Relaxed structures from a DFT study of a free-standing 0.59 nm diameter [100] nanowire of TiN (Fm-3m); 12 atoms per repeat

They can include metastable forms, forms that only their symmetry keeps from distorting, and reference structures, such as a clean host or a free molecule. Many lattices were held, and may come from another functional.

A wire (6 N and 6 Ti atoms), relaxed in PBEsol:
12
Lattice="4.2346 0 0 0 15.7 0 0 -7.85 13.5966" pbc="T F F"
N 0 4.703 4.591
Ti 2.117 4.647 4.785
N 2.117 3.094 5.967
N 2.117 6.132 6.02
Ti 0 3.243 6.116
Ti 0 5.938 6.077
Ti 2.117 1.912 7.52
Ti 2.117 4.607 7.48
N 0 1.718 7.577
N 0 4.756 7.63
Ti 0 3.203 8.812
N 2.117 3.147 9.005

A wire (6 N and 6 Ti atoms), relaxed in r2SCAN:
12
Lattice="4.2346 0 0 0 15.7 0 0 -7.85 13.5966" pbc="T F F"
N 0 4.704 4.566
Ti 2.117 4.657 4.771
N 2.117 3.082 5.955
N 2.117 6.157 6.019
Ti 0 3.234 6.107
Ti 0 5.952 6.067
Ti 2.117 1.898 7.53
Ti 2.117 4.616 7.49
N 0 1.693 7.577
N 0 4.768 7.642
Ti 0 3.193 8.825
N 2.117 3.146 9.03
